Relaxed surfaces of ZnGe4As6O24 (R-3)

Miller indices refer to the conventional cell with roughly a = 8.6 Å, c = 20.9 Å. A slab's termination, or an adsorbate's site, needn't be the most stable one. Unless it was free, the lattice is the bulk crystal's, which may come from another functional.

A (0001) slab (18 As, 12 Ge, 72 O and 3 Zn atoms), relaxed in r2SCAN+rVV10 with the first 43 atoms held:
105
Lattice="8.3354 0 0 -4.1677 7.2186 0 0 0 34.5149" pbc="T T F"
Ge 0 4.812 13.161
O 3.33 1.025 13.434
O 5.782 2.371 13.434
O 3.391 3.822 13.434
O 0.777 3.397 14.026
O -1.615 4.847 14.026
O 0.837 6.193 14.026
Ge 4.168 2.406 14.298
As 1.169 2.785 15.537
As -2.341 4.814 15.537
As 1.171 6.839 15.537
O 5.046 1.3 15.608
O 2.77 2.198 15.608
O 4.686 3.72 15.608
O 0.065 1.54 15.712
O -2.867 6.393 15.712
O 2.802 6.505 15.712
O 1.303 4.014 16.68
O -1.343 4.083 16.68
O 0.04 6.34 16.68
Ge 0 0 16.756
Zn 4.168 2.406 17.257
O 1.343 0.73 17.835
O 7.032 0.798 17.835
Ge 0 4.812 17.759
O 4.128 5.691 17.835
O -0.065 3.273 18.803
O 1.366 5.526 18.803
O -1.301 5.638 18.803
O 3.649 1.092 18.907
O 5.565 2.614 18.907
O 3.289 3.512 18.907
As -1.169 2.028 18.978
As 2.996 5.192 18.978
As -1.827 7.217 18.978
Ge 4.168 2.406 20.217
O -0.777 1.416 20.489
O 3.33 5.838 20.489
O -2.553 7.184 20.489
O 4.945 0.991 21.081
O 2.553 2.441 21.081
O 5.005 3.787 21.081
Ge 0 0 21.354
O 0.468 3.113 7.022
O -1.706 5.257 7.022
O 1.238 6.067 7.022
Ge 0 4.812 7.698
O 5.368 1.458 8.466
O 2.746 1.84 8.466
As 1.203 2.511 8.489
O 4.389 3.92 8.466
As -2.594 4.921 8.489
As 1.391 7.005 8.489
O -1.237 4.067 9.082
O 1.264 4.114 9.082
O -0.027 6.256 9.082
O 0.087 1.535 9.283
O -2.882 6.376 9.283
O 2.795 6.527 9.283
Ge 4.168 2.406 9.593
Ge 0 0 10.39
Zn 0 4.812 10.476
O 4.118 0.936 10.763
O 5.465 3.099 10.763
O 2.919 3.184 10.763
O 1.367 0.704 11.514
O 7.042 0.832 11.514
O 4.094 5.683 11.514
As 2.978 0.422 11.889
As 6.481 2.368 11.889
O -0.545 3.463 11.921
As 3.044 4.429 11.889
O 1.442 5.015 11.921
O -0.896 5.959 11.921
As 5.291 0.384 22.626
O 0.545 1.35 22.594
As 1.854 2.444 22.626
As 5.357 4.39 22.626
O -3.271 6.072 22.594
O 2.726 7.016 22.594
O 1.293 3.981 23.001
O -1.367 4.108 23.001
O 0.074 6.348 23.001
O 5.416 1.629 23.752
O 2.87 1.714 23.752
O 4.217 3.876 23.752
Zn 0 0 24.039
Ge 0 4.812 24.125
Ge 4.168 2.406 24.922
O -0.087 3.278 25.232
O 1.373 5.504 25.232
O -1.285 5.655 25.232
O 1.237 0.745 25.433
O 7.072 0.699 25.433
O 4.195 5.775 25.433
O 3.947 0.892 26.049
As -1.203 2.301 26.026
O 5.589 2.972 26.049
O 2.967 3.354 26.049
As 2.776 5.026 26.026
As -1.574 7.11 26.026
Ge 0 0 26.817
O -0.468 1.699 27.493
O 2.93 5.964 27.493
O -2.462 6.774 27.493
